Relaxed surfaces of Li3Ag2F4 (R-3m)

Miller indices refer to the conventional cell with roughly a = 2.9 Å, c = 38.2 Å. A slab's termination, or an adsorbate's site, needn't be the most stable one. Unless it was free, the lattice is the bulk crystal's, which may come from another functional.

A (10-17) slab (10 Ag, 20 F and 15 Li atoms), relaxed in r2SCAN:
45
Lattice="2.8918 0 0 -1.4459 14.0029 0 0 0 25.2235" pbc="T T F"
F 0 3.719 7.079
Ag 1.446 1.837 7.317
Li 1.446 5.04 7.578
F 0 6.427 7.843
Li 1.446 7.773 8.203
F 0 9.171 8.406
Li 1.446 10.51 8.715
Ag 1.446 13.837 8.656
F 0 11.911 8.811
F 1.446 4.669 9.475
Ag 0 2.665 9.574
Li 0 6.016 9.812
F 1.446 7.42 10.109
Li 0 8.795 10.38
F 1.446 10.2 10.629
Li 0 11.6 10.863
Ag 1.446 0.863 11.108
F 1.446 12.921 11.153
Ag 1.446 3.701 11.82
F 0 5.705 11.768
Li 1.446 7.046 12.083
F 0 8.44 12.347
Li 1.446 9.822 12.612
F 0 11.205 12.876
Li 1.446 12.599 13.141
Ag 0 1.941 13.404
F 0 13.94 13.456
Ag 0 4.779 14.115
F 1.446 6.724 14.07
Li 0 8.045 14.361
F 1.446 9.445 14.595
Li 0 10.849 14.843
F 1.446 12.225 15.115
Li 0 13.628 15.412
Ag 1.446 2.977 15.649
F 0 0.973 15.749
F 0 7.734 16.412
Li 1.446 9.135 16.508
Ag 1.446 5.807 16.568
F 0 10.474 16.817
Li 1.446 11.872 17.021
F 0 13.218 17.38
Li 0 0.602 17.645
Ag 0 3.805 17.907
F 1.446 1.923 18.145

A (1 0 -1 10) slab (10 Ag, 20 F and 15 Li atoms), relaxed in r2SCAN:
45
Lattice="2.8918 0 0 0 15.2191 0 0 0 23.2418" pbc="T T F"
F 0 13.829 7.178
Ag 1.446 9.033 7.333
Li 1.446 0.053 7.402
F 0 1.469 7.418
Ag 1.446 11.827 7.382
F 0 7.112 7.525
Li 1.446 2.889 7.569
F 0 4.308 7.556
Li 1.446 5.703 7.659
F 1.446 0.018 9.322
Li 0 1.403 9.434
Ag 0 10.42 9.376
F 1.446 2.832 9.499
Li 0 4.249 9.561
F 1.446 5.678 9.595
Ag 0 13.232 9.561
Li 0 7.1 9.672
F 1.446 8.433 9.789
F 0 1.381 11.407
Li 1.446 2.761 11.503
F 0 4.203 11.543
Ag 1.446 11.809 11.516
Li 1.446 5.603 11.621
F 0 7.003 11.699
Li 1.446 8.445 11.739
Ag 1.446 14.617 11.726
F 0 9.825 11.835
F 1.446 2.774 13.453
Li 0 4.107 13.57
F 1.446 5.528 13.647
Li 0 6.957 13.681
F 1.446 8.374 13.743
Ag 0 13.193 13.681
Li 0 9.803 13.808
Ag 0 0.786 13.865
F 1.446 11.188 13.92
Li 1.446 5.503 15.583
F 0 4.095 15.717
F 0 6.899 15.686
Li 1.446 8.318 15.673
F 0 9.738 15.823
Li 1.446 11.153 15.84
Ag 1.446 2.173 15.909
Ag 1.446 14.599 15.86
F 0 12.597 16.064

A (10-14) slab (20 Ag, 40 F and 30 Li atoms), relaxed in r2SCAN:
90
Lattice="5.7837 0 0 0 13.1561 0 0 0 26.5119" pbc="T T F"
Li 0 0.611 7.501
F 1.375 1.664 7.847
F 4.408 1.664 7.847
F 0 10.124 7.779
F 2.892 10.11 7.788
Ag 1.442 8.242 7.854
Ag 4.342 8.242 7.854
Li 2.891 2.707 8.314
Li 0 2.894 8.457
Li 1.486 11.231 8.589
Li 4.297 11.231 8.589
F 1.447 4.18 8.776
F 4.336 4.18 8.776
Ag 2.892 6.056 8.849
Ag 0 6.066 8.856
F 0 12.595 8.927
F 2.892 12.537 9.128
Li 1.521 0.751 9.598
Li 4.262 0.751 9.598
F 0 2.094 10.214
F 2.891 2.075 10.183
Ag 0 8.581 10.243
Ag 2.892 8.579 10.242
F 1.429 10.552 10.365
F 4.354 10.552 10.366
Li 1.454 3.398 10.708
Li 4.33 3.398 10.709
Li 2.892 11.841 10.956
Li 5.783 11.84 10.973
F 0.001 4.634 11.269
F 2.892 4.629 11.273
Ag 1.447 6.524 11.438
Ag 4.337 6.524 11.437
F 1.436 13.154 11.472
F 4.347 13.154 11.473
Li 5.782 1.321 12.033
Li 2.893 1.318 12.052
F 1.45 2.62 12.608
F 4.334 2.618 12.606
Ag 1.446 9.188 12.634
Ag 4.337 9.188 12.634
F -0.001 11.137 12.807
F 2.892 11.137 12.8
Li 2.893 3.922 13.144
Li 5.783 3.921 13.138
Li 1.444 12.412 13.368
Li 4.339 12.413 13.374
F 1.446 5.197 13.712
F 4.338 5.197 13.705
F 0.004 0.561 13.906
F 2.888 0.558 13.904
Ag 0.001 7.147 13.878
Ag 2.891 7.147 13.878
Li 1.445 1.86 14.46
Li 4.339 1.857 14.479
F 2.901 3.181 15.04
F 5.775 3.181 15.039
Ag 0.001 9.81 15.075
Ag 2.891 9.811 15.074
F 1.446 11.705 15.239
F 4.337 11.7 15.243
Li 4.339 4.494 15.539
Li 1.446 4.494 15.556
Li 0.008 12.937 15.803
Li 2.884 12.936 15.804
F 2.909 5.783 16.147
F 5.767 5.783 16.146
F 1.446 1.104 16.329
F 4.338 1.085 16.298
Ag 1.446 7.755 16.27
Ag 4.338 7.753 16.269
Li 0.076 2.428 16.914
Li 2.817 2.427 16.914
F 1.446 3.797 17.384
F 4.338 3.739 17.585
Ag 1.446 10.278 17.662
Ag 4.338 10.268 17.656
F 0.002 12.154 17.735
F 2.89 12.154 17.736
Li 0.041 5.103 17.923
Li 2.852 5.103 17.923
Li 4.338 0.284 18.055
Li 1.446 0.472 18.198
F 2.963 1.514 18.665
F 5.713 1.514 18.665
F 1.446 6.224 18.724
F 4.338 6.21 18.733
Ag 2.896 8.092 18.658
Ag 5.78 8.092 18.657
Li 4.338 2.567 19.011
